Relaxed surfaces of Rh2PtSn (R-3m)

Miller indices refer to the conventional cell with roughly a = 5.6 Å, c = 40.8 Å. A slab's termination, or an adsorbate's site, needn't be the most stable one. Unless it was free, the lattice is the bulk crystal's, which may come from another functional.

A (0001) slab (6 Pt, 12 Rh and 6 Sn atoms), relaxed in RPBE:
24
Lattice="5.7211 0 0 -2.8605 4.9546 0 0 0 25.7602" pbc="T T F"
Sn 0 0 7.172
Pt 2.861 0.006 7.217
Pt 1.435 2.474 7.217
Pt 4.286 2.474 7.217
Rh 0 1.709 9.523
Sn 2.861 1.652 9.531
Rh -1.381 4.1 9.523
Rh 1.381 4.1 9.523
Sn 0 0 11.72
Rh -1.398 2.496 11.772
Rh 1.398 2.496 11.772
Rh 0 4.917 11.772
Rh 0 1.689 13.988
Sn 2.861 1.652 14.04
Rh -1.398 4.11 13.988
Rh 1.398 4.11 13.988
Sn 0 0 16.229
Rh -1.381 2.506 16.237
Rh 1.381 2.506 16.237
Rh 0 4.897 16.237
Pt 0 1.646 18.544
Pt -1.435 4.132 18.544
Pt 1.435 4.132 18.544
Sn 2.861 1.652 18.588

A (0001) slab with CO added as an adsorbate (1 C, 1 O, 6 Pt, 12 Rh and 6 Sn atoms), relaxed in RPBE with the first 16 atoms held:
26
Lattice="5.7211 0 0 -2.8605 4.9546 0 0 0 25.7602" pbc="T T F"
Sn 0 0 5.922
Pt 2.861 0.006 5.967
Pt 1.435 2.474 5.967
Pt 4.286 2.474 5.967
Rh 0 1.709 8.273
Sn 2.861 1.652 8.281
Rh -1.381 4.1 8.273
Rh 1.381 4.1 8.273
Sn 0 0 10.47
Rh -1.398 2.496 10.522
Rh 1.398 2.496 10.522
Rh 0 4.917 10.522
Rh 0 1.689 12.738
Rh -1.398 4.11 12.738
Rh 1.398 4.11 12.738
Sn 2.861 1.652 12.79
Rh -1.376 2.508 14.995
Rh 1.373 2.508 14.997
Rh -0.001 4.888 14.997
Sn 2.86 4.953 14.984
Sn 2.859 1.648 17.189
Pt -0.001 1.648 17.425
Pt -1.431 4.125 17.425
Pt 1.429 4.125 17.425
C 2.861 4.951 18.797
O 2.861 4.951 19.985

A (0001) slab with CO added as an adsorbate (1 C, 1 O, 6 Pt, 12 Rh and 6 Sn atoms), relaxed in RPBE with the first 16 atoms held:
26
Lattice="5.7211 0 0 -2.8605 4.9546 0 0 0 25.7602" pbc="T T F"
Sn 0 0 5.922
Pt 2.861 0.006 5.967
Pt 1.435 2.474 5.967
Pt 4.286 2.474 5.967
Rh 0 1.709 8.273
Sn 2.861 1.652 8.281
Rh -1.381 4.1 8.273
Rh 1.381 4.1 8.273
Sn 0 0 10.47
Rh -1.398 2.496 10.522
Rh 1.398 2.496 10.522
Rh 0 4.917 10.522
Rh 0 1.689 12.738
Rh -1.398 4.11 12.738
Rh 1.398 4.11 12.738
Sn 2.861 1.652 12.79
Sn -0.001 0.013 14.961
Rh -1.357 2.484 15.036
Rh 1.356 2.474 15.027
Rh 0.009 4.881 14.963
Sn 2.855 1.727 17.191
Pt 1.472 4.233 17.262
Pt -1.449 4.296 17.262
Pt -0.049 1.858 17.593
C -0.003 1.529 19.437
O 0.013 1.386 20.585
